Relaxed structures: amorphous Al58Si24Nb18 oxide

A learned potential made each cell by melting and quenching, and DFT then relaxed it at 0 K.

A cell of the glass, with its volume free (Al20Nb6O63Si9), relaxed in r2SCAN+rVV10:
98
Lattice="10.7374 0 0 0 10.7374 0 0 0 10.7374" pbc="T T T"
Si 5.018 0.946 0.057
Al 1.979 1.164 0.081
O 2.039 8.681 0.184
O 6.061 2.603 0.541
O 8.356 0.922 0.743
Al 6.125 7.049 0.773
O 7.759 7.797 0.797
Si 9.502 10.536 0.902
Nb 1.129 7.314 0.994
O 0.173 0.595 1.128
O 4.423 4.8 1.199
Al 6.213 4.204 1.359
O 10.446 4.366 1.436
O 5.568 0.428 1.542
O 2.583 0.722 1.648
O 7.909 3.77 1.825
O 2.61 6.551 1.852
O 8.982 9.735 2.225
O 0.017 7.949 2.27
Al 8.884 7.858 2.33
O 5.415 7.002 2.366
Si 9.139 4.578 2.458
Al 1.157 0.618 2.615
O 8.85 6.136 2.584
Nb 4.019 5.777 2.979
O 5.824 4.515 3.09
O 3.018 4.241 3.323
Nb 5.686 0.411 3.386
O 0.041 10.623 3.839
O 4.642 1.817 3.868
O 9.623 4.009 3.913
O 7.44 0.365 3.982
O 1.68 1.706 3.973
O 8.257 8.321 3.959
O 4.787 9.664 4.031
Al 8.967 10.117 4.013
Al 3.145 2.703 4.126
O 3.099 7.185 4.379
Si 6.214 4.73 4.643
O 7.364 5.851 4.872
Al 3.673 8.755 4.949
O 4.82 5.499 5.01
Al 0.566 0.984 5.141
Si 8.032 7.253 5.166
O 9.768 1.872 5.41
O 6.39 3.389 5.425
Si 9.862 3.546 5.433
O 3.196 3.186 5.774
O 2.468 9.651 5.84
O 9.277 10.128 5.833
O 0.663 3.843 5.898
Al 3.626 6.373 5.89
O 9.45 7.255 5.963
O 4.517 7.877 6.317
O 7.166 8.127 6.283
Si 2.107 3.985 6.597
O 8.877 4.044 6.556
O 1.094 0.869 6.818
Al 8.975 0.909 6.84
O 2.528 5.52 6.865
Al 6.233 2.795 7.021
O 7.258 1.353 7.074
Si 5.849 8.016 7.286
Nb 9.278 8.631 7.299
Nb 1.885 9.864 7.613
O 4.832 2.183 7.795
O 0.353 8.808 7.766
O 9.824 1.997 8.031
O 5.82 9.431 8.023
O 2.101 3.182 8.077
O 5.894 6.669 8.121
O 8.495 10.254 8.118
O 6.939 3.997 8.153
Al 6.804 0.082 8.252
Al 8.785 3.583 8.272
Al 0.813 1.875 8.379
O 3.084 8.802 8.463
O 8.571 7.587 8.65
Al 3.779 2.984 8.853
O 10.122 4.638 8.883
Al 6.056 5.205 9.035
O 1.66 0.451 9.167
O 4.346 4.63 9.257
O 6.463 0.92 9.784
O 8.425 3.012 9.929
Al 3.636 8.774 10.143
O 0.976 2.641 10.226
O 3.704 1.942 10.328
Al 9.045 7.808 10.295
O 4.385 10.271 10.336
Nb 0.325 4.455 10.406
O 1.918 5.526 10.389
O 4.527 7.277 10.539
O 9.704 9.409 10.513
Al 3.682 5.626 10.608
Si 7.498 2.011 10.696
O 6.56 5.479 10.736
O 10.359 6.651 10.655

A cell of the glass, with its volume free (Al21Nb7O65Si8), relaxed in r2SCAN+rVV10:
101
Lattice="10.7906 0 0 0 10.7906 0 0 0 10.7906" pbc="T T T"
Al 8.805 9.207 0.115
Nb 1.924 1.615 0.316
Nb 2.324 5.252 0.344
O 8.436 2.465 0.743
O 7.588 5.06 0.659
O 1.247 6.771 0.685
O 5.307 9.887 0.818
Si 4.892 0.623 0.972
O 6.266 1.494 1.028
Al 6.012 8.326 0.96
Si 0.176 7.936 1.068
O 1.981 10.748 1.106
O 4.862 7.099 1.178
O 9.472 7.256 1.178
O 8.114 10.412 1.244
O 0.612 2.405 1.31
Al 6.834 3.258 1.351
Al 8.732 5.783 1.712
Al 9.783 2.84 1.846
O 3.252 5.018 1.965
O 4.146 1.043 2.334
O 9.722 4.515 2.4
O 0.713 8.605 2.429
O 7.048 8.377 2.495
Al 4.413 6.229 2.588
Al 1.764 9.945 2.626
O 6.641 3.602 3.013
Al 7.639 10.062 2.965
O 9.476 1.751 3.118
O 3.342 9.489 3.315
O 8.389 6.36 3.413
O 5.834 6.302 3.621
Al 4.487 0.075 3.736
O 0.953 0.314 3.77
Si 7.065 7.292 3.783
O 3.242 6.638 3.902
Si 10.094 0.61 4.008
O 0.81 5.608 4.003
O 9.097 10.154 3.954
O 6.207 10.431 4.031
O 1.799 3.122 4.433
Nb 9.875 5.436 4.433
Al 3.252 8.242 4.539
Al 6.086 3.833 4.624
O 4.348 4.255 4.688
Nb 2.594 4.795 4.697
O 3.48 0.762 4.991
Al 1.808 1.473 4.985
O 7.317 8.147 5.102
O 9.53 3.811 5.274
O 10.423 1.357 5.46
O 4.73 8.477 5.479
O 1.96 8.622 5.613
O 6.135 2.375 5.688
O 6.962 4.922 5.822
O 9.795 6.669 5.806
Al 6.379 9.476 5.826
Si 9.705 2.563 6.302
O 2.293 5.284 6.456
O 5.35 10.712 6.619
O 1.966 1.39 6.742
Al 3.645 0.567 6.78
O 7.716 10.478 6.93
Al 4.822 7.618 6.971
O 8.38 2.141 7.06
O 4.955 5.872 7.217
Si 2.068 8.575 7.211
Nb 6.524 1.449 7.253
Si 6.377 5.061 7.284
O 10.788 3.077 7.419
Al 10.107 7.326 7.383
O 10.354 10.614 7.649
O 3.232 7.509 7.669
O 6.171 8.381 7.657
O 2.547 10.067 7.755
O 4.524 1.668 7.878
Al 3.271 5.598 7.926
O 0.724 8.118 7.884
Al 1.129 0.473 7.959
Si 8.897 10.121 8.018
O 8.831 8.41 8.081
O 6.235 3.721 8.194
O 3.545 3.902 8.372
O 10.1 5.895 8.368
O 7.18 5.932 8.535
Al 7.3 7.713 8.754
Nb 10.389 4.198 8.897
O 6.669 1.44 9.238
Nb 4.539 2.813 9.428
O 8.719 3.755 9.351
O 1.157 1.337 9.468
O 8.536 10.503 9.586
O 3.177 5.933 9.7
Al 7.183 4.519 9.787
O 0.712 4.368 10.371
O 3.988 1.117 10.474
O 7.312 8.187 10.451
O 5.797 3.728 10.639
Al 7.67 0.989 10.74
O 3.033 3.28 10.78
O 10.539 9.049 10.752

A cell of the glass, with its volume free (Al20Nb6O63Si9), relaxed in r2SCAN+rVV10:
98
Lattice="10.5407 0 0 0 10.5407 0 0 0 10.5407" pbc="T T T"
O 6.343 4.139 0.02
O 1.408 1.99 0.235
Al 0.638 0.178 0.269
O 1.66 7.202 0.302
Al 2.659 8.698 0.513
O 10.364 9.02 0.491
O 4.248 2.781 0.609
O 2.192 4.273 0.604
Nb 10.185 7.231 0.645
O 7.692 10.369 0.567
Al 2.969 5.97 0.916
Si 2.658 2.732 1.022
O 6.306 7.509 1.145
Si 5.275 3.904 1.242
O 3.806 7.616 1.437
O 2.041 10.114 1.385
O 10.314 4.334 1.553
O 10.103 0.552 1.839
O 4.524 5.235 1.775
Si 8.501 0.009 1.898
O 9.212 6.999 2.186
O 2.666 2.144 2.541
O 6.051 3.288 2.513
O 2.028 6.011 2.549
Al 7.532 7.752 2.461
O 8.148 1.501 2.623
Al 5.113 7.036 2.576
Al 2.407 0.402 2.868
O 8.264 9.328 2.878
Si 9.976 4.397 3.122
O 5.753 0.754 3.165
Si 6.727 2.031 3.258
O 8.419 4.215 3.315
O 6.689 6.363 3.307
Al 10.054 1.395 3.44
O 5.753 8.61 3.384
O 3.541 9.979 3.673
O 0.138 3.022 3.79
Si 5.111 9.977 3.88
O 1.147 0.767 4.088
O 4.095 6.649 4.139
O 0.064 5.546 4.171
Al 7.232 5.019 4.265
Nb 2.278 5.972 4.309
O 7.011 2.551 4.745
O 9.254 0.933 4.912
O 2.344 4.189 4.934
Nb 1.739 2.402 5.09
O 9.516 8.4 5.345
O 3.482 1.746 5.446
O 8.433 5.746 5.439
O 1.35 7.199 5.389
O 5.36 10.218 5.528
O 6.09 5.169 5.675
Al 4.975 6.564 5.675
Nb 10.048 6.72 5.791
Al 9.403 10.038 5.887
Al 7.824 1.611 5.969
O 6.273 7.633 6.279
O 7.742 10.404 6.406
O 1.046 2.219 6.744
Nb 4.609 1.064 6.806
Al 7.24 6.085 6.768
O 3.798 6.238 6.841
Al 6.441 9.294 6.858
O 6.142 2.05 7.022
O 8.979 2.321 7.119
O 10.341 5.192 7.191
O 0.053 10.303 7.174
O 2.838 9.232 7.294
O 8.493 7.08 7.553
Al 9.302 3.904 7.824
O 7.635 4.559 7.938
O 0.594 7.451 7.906
Al 1.196 9.128 7.882
O 5.178 9.956 7.903
Al 10.414 1.525 8.013
O 4.691 3.859 8.307
Al 3.717 5.379 8.327
O 3.548 1.005 8.384
O 2.035 5.026 8.435
Si 0.729 5.896 8.411
O 7.655 9.323 8.593
Si 3.586 9.849 8.61
Nb 6.382 3.368 8.839
O 6.284 7.138 8.941
Si 7.786 7.726 8.882
O 10.315 3.154 9.042
O 7.186 1.756 9.285
Al 8.113 0.256 9.518
O 9.874 0.623 9.49
O 1.816 9.792 9.464
O 10.507 5.573 9.822
O 4.018 6.138 9.897
O 4.088 8.957 9.914
O 8.625 7.301 10.147
Al 5.17 7.459 10.331
Al 0.489 3.883 10.534

A cell of the glass, with its volume free (Al21Nb7O65Si8), relaxed in r2SCAN+rVV10:
101
Lattice="10.8294 0 0 0 10.8294 0 0 0 10.8294" pbc="T T T"
O 7.04 4.08 0.043
O 8.817 6.746 0.09
O 3.608 7.142 0.089
Nb 9.029 8.701 0.066
Nb 2.279 5.819 0.19
Si 5.237 7.321 0.174
Al 10.689 2.736 0.546
O 9.631 4.124 0.478
O 10.754 9.324 0.548
O 5.292 8.882 0.7
O 9.838 1.301 0.924
O 3.045 4.253 0.895
Al 3.939 10.02 1.061
O 2.203 9.689 1.162
O 5.87 6.287 1.256
Al 6.693 10.044 1.316
O 3.116 1.79 1.409
Al 6.442 4.553 1.627
O 7.69 8.568 1.676
O 5.203 0.125 1.856
O 1.564 6.265 1.855
O 0.906 3.089 2.014
Si 2.6 3.177 2.059
O 7.517 0.697 2.21
Si 9.142 0.956 2.347
O 5.709 3.157 2.309
Al 0.635 9.633 2.257
Al 5.944 1.516 2.698
Al 6.985 7.14 2.665
O 9.692 10.269 2.665
O 7.421 5.346 2.846
O 0.027 8.167 3.109
Al 0.51 6.458 3.234
O 10.188 5.037 3.315
O 9.473 2.156 3.378
O 5.659 7.841 3.438
Al 10.726 3.352 3.528
O 2.91 3.705 3.525
O 1.264 10.689 3.51
O 8.461 7.333 3.833
Al 9.294 8.877 3.803
Al 8.644 5.573 4.07
O 3.762 9.73 4.144
O 5.734 1.141 4.394
Al 4.626 8.264 4.687
O 0.947 6.265 4.869
Nb 2.444 10.702 4.932
O 0.819 2.984 5.044
O 8.835 9.879 5.134
O 3.137 1.59 5.227
Al 2.734 3.378 5.239
O 3.388 7.182 5.241
O 8.544 5.044 5.681
Si 2.155 6.4 5.874
O 0.04 0.566 5.954
Nb 5.34 1.806 6.049
O 5.533 8.646 6.147
O 4.401 3.469 6.16
Si 0.227 2.128 6.354
O 2.555 4.862 6.353
Si 9.719 10.245 6.424
O 6.979 2.45 6.536
O 2.345 9.862 6.571
O 10.532 8.913 6.776
O 9.777 2.779 6.965
Al 8.671 5.816 7.18
O 1.697 7.171 7.249
O 7.639 7.217 7.321
O 4.734 0.739 7.443
O 1.453 2.231 7.416
O 4.977 6.227 7.414
Al 8.238 2.952 7.619
O 8.896 0.075 7.662
Nb 4.153 4.686 7.846
Nb 6.045 7.966 7.761
Al 2.526 8.629 7.766
O 10.075 6.293 8.122
Al 0.045 7.866 8.096
O 4.102 8.774 8.419
O 8.389 4.544 8.467
O 6.409 9.884 8.57
O 5.603 3.749 8.688
Al 4.707 10.385 8.72
Al 7.764 0.142 8.954
Si 1.577 2.058 9.032
O 7.645 2.006 9.083
O 1.356 8.695 9.113
O 3.03 5.211 9.181
O 9.459 8.612 9.176
O 3.115 2.467 9.314
O 1.229 0.59 9.615
O 6.059 7.247 9.642
O 0.576 3.054 9.831
Si 6.483 2.988 9.855
Nb 9.585 5.349 9.965
O 0.56 5.959 10.218
O 3.862 10.782 10.244
Al 1.349 9.889 10.381
O 5.601 1.858 10.55
O 7.837 10.27 10.646
Al 3.894 1.715 10.661

A cell of the glass, with its volume free (Al22Nb6O66Si9), relaxed in r2SCAN+rVV10:
103
Lattice="10.8183 0 0 0 10.8183 0 0 0 10.8183" pbc="T T T"
O 8.522 0.759 0.007
Nb 6.312 7.234 0.132
O 4.136 0.581 0.282
O 2.003 9.588 0.265
Al 9.826 10.483 0.494
O 3.977 3.186 0.624
O 0.267 3.484 0.703
O 9.714 5.995 0.95
Si 5.09 10.233 0.865
Nb 7.344 2.351 1.196
O 5.097 6.593 1.33
O 0.264 0.456 1.427
Al 1.043 2 1.392
O 8.432 3.732 1.388
O 7.381 8.032 1.37
O 10.128 8.971 1.413
O 6.371 0.202 1.572
Al 1.081 9.35 1.714
Al 10.044 4.425 1.802
Al 10.254 7.236 2.062
O 1.199 7.55 2.127
O 4.387 9.404 2.081
O 5.868 2.918 2.161
O 2.377 2.376 2.524
O 3.259 5.146 2.499
Nb 3.917 3.391 2.551
O 8.179 1.402 2.802
O 0.168 5.505 2.934
Al 4.785 6.485 3.049
Si 7.052 0.216 3.145
Al 7.545 8.109 3.103
O 10.217 3.205 3.196
Al 1.877 6.199 3.151
O 2.049 9.784 3.213
O 9.044 7.267 3.43
Si 3.522 9.063 3.419
O 3.334 7.412 3.526
O 7.863 9.728 3.506
O 6.027 7.59 3.902
O 5.321 5.128 4.031
O 5.838 0.473 4.116
O 0.054 0.53 4.201
Al 9.701 1.76 4.168
Al 0.04 4.407 4.435
O 4.304 2.863 4.531
O 1.756 4.987 4.647
Al 0.918 10 4.62
O 0.267 8.377 4.693
O 4.072 9.527 4.819
O 8.527 1.192 5.348
Nb 9.628 7.384 5.388
Nb 5.228 4.083 5.548
O 9.979 5.608 5.477
O 10.459 2.965 5.57
O 7.016 3.386 5.6
Al 5.178 10.631 5.629
Al 6.147 7.799 5.705
O 7.893 7.793 5.817
Si 7.498 1.944 6.244
Al 2.139 5.28 6.33
O 1.654 9.896 6.295
O 6.139 1.103 6.493
O 5.695 6.279 6.524
O 2.106 6.948 6.485
O 1.678 1.678 6.561
O 5.82 9.257 6.707
O 3.663 4.467 6.76
O 3.909 0.477 6.877
Si 0.512 2.75 6.902
Si 2.316 0.329 7.14
Al 1.251 8.252 7.087
O 10.257 8.323 7.141
O 1.088 4.216 7.284
O 5.543 3.272 7.725
O 8.005 2.169 7.837
Al 5.044 1.477 7.901
O 7.477 5.19 8.134
Si 6.144 6.14 8.107
O 10.807 2.337 8.406
Al 3.971 4.141 8.547
Al 6.332 9.444 8.478
O 8.07 10.028 8.53
Al 7.101 3.564 8.59
Al 9.469 8.934 8.634
O 2.085 0.066 8.706
O 6.34 7.631 8.771
O 1.59 8.365 8.767
O 5.964 0.377 8.927
O 3.847 2.286 9.004
O 4.996 5.482 9.045
Al 7.69 0.889 9.234
O 2.418 4.459 9.436
O 10.178 4.904 9.425
Nb 0.742 3.713 9.565
O 8.982 7.646 9.595
Si 1.415 9.69 9.619
O 10.566 9.999 9.674
O 6.981 2.597 10.073
Al 9.047 6.058 10.153
O 5.584 9.203 10.504
O 1.849 1.94 10.602
Si 3.459 1.935 10.551
O 7.337 5.752 10.607

A cell of the glass, with its volume free (Al21Nb7O65Si8), relaxed in r2SCAN+rVV10:
101
Lattice="10.7752 0 0 0 10.7752 0 0 0 10.7752" pbc="T T T"
Nb 6.425 6.264 0.022
O 1.784 10.543 0.038
O 10.124 0.636 0.094
O 0.026 8.713 0.06
O 0.038 6.053 0.161
O 3.208 8.169 0.165
O 8.123 7.222 0.358
O 7.31 4.637 0.562
O 4.591 5.835 0.643
O 4.487 10.59 0.576
O 5.963 1.969 0.947
Nb 7.544 2.858 0.853
O 5.84 7.861 1.117
Al 2.971 9.672 1.123
Al 7.382 8.714 1.177
Al 0.442 10.747 1.426
O 0.974 1.828 1.464
Al 3.976 7.219 1.671
Al 5.543 0.487 1.799
O 2.319 6.39 1.825
O 6.988 10.314 2.139
Nb 0.611 5.987 2.205
O 9.373 5.937 2.467
O 1.675 10.062 2.503
O 8.049 2.601 2.613
O 8.454 8.39 2.642
O 3.685 8.742 2.576
Si 1.312 2.724 2.771
O 0.642 4.181 2.752
O 2.893 2.944 2.853
O 9.92 0.137 3.05
O 4.678 0.983 3.242
Al 8.351 10.042 3.273
O 4.385 6.314 3.36
Si 8.535 6.905 3.4
O 5.239 3.621 3.489
O 7.001 6.34 3.469
O 0.548 7.249 3.555
Si 4.118 2.465 3.743
Al 2.543 9.23 3.842
O 0.827 1.874 4.05
Nb 5.604 5.357 4.216
Al 7.612 2.607 4.333
Si 10.288 1.036 4.459
O 9.027 7.176 4.912
O 8.168 9.976 4.936
O 6.496 1.384 5.003
O 9.072 1.928 4.974
O 3.589 10.013 5.044
O 7.182 4.115 5.081
Al 4.799 0.513 5.187
O 3.84 2.066 5.294
Al 0.145 7.555 5.259
O 1.647 8.576 5.317
O 10.74 0.201 5.791
Al 7.327 0.198 6.024
O 5.296 5.487 6.196
O 2.409 5.648 6.348
O 10.696 6.061 6.265
O 5.722 10.371 6.498
O 1.057 3.403 6.593
O 10.093 8.613 6.56
Al 2.688 9.337 6.579
Al 6.729 4.391 6.747
O 4.079 7.992 6.815
Si 1.025 5.041 6.903
O 2.402 0.315 7.021
Si 9.98 10.164 6.961
Al 3.851 6.216 7.052
Nb 8.697 7.024 7.067
O 7.14 8.05 7.057
O 8.068 5.326 7.301
Al 5.588 8.821 7.33
O 8.502 0.072 7.373
Nb 2.242 2.107 7.428
O 6.197 3.033 7.648
O 3.558 3.488 7.696
O 2.079 8.832 8.386
Si 4.861 2.898 8.535
O 0.704 5.176 8.495
O 10.484 10.343 8.522
O 9.396 7.31 8.73
O 4.293 1.391 8.797
O 3.576 6.295 8.826
O 4.82 9.192 8.909
O 1.367 1.974 9.025
O 6.21 6.486 9.084
Al 3.453 8.046 9.229
O 6.698 0.269 9.293
Nb 8.539 0.236 9.54
Al 5.003 0.026 9.641
Al 0.946 9.567 9.592
O 4.929 3.851 9.818
Si 0.64 4.777 10.047
O 8.281 2.065 10.089
Al 3.686 5.031 10.135
O 10.443 3.559 10.436
Al 9.732 7.415 10.438
Al 0.446 2.016 10.529
O 2.126 4.438 10.561
O 8.242 9.625 10.672
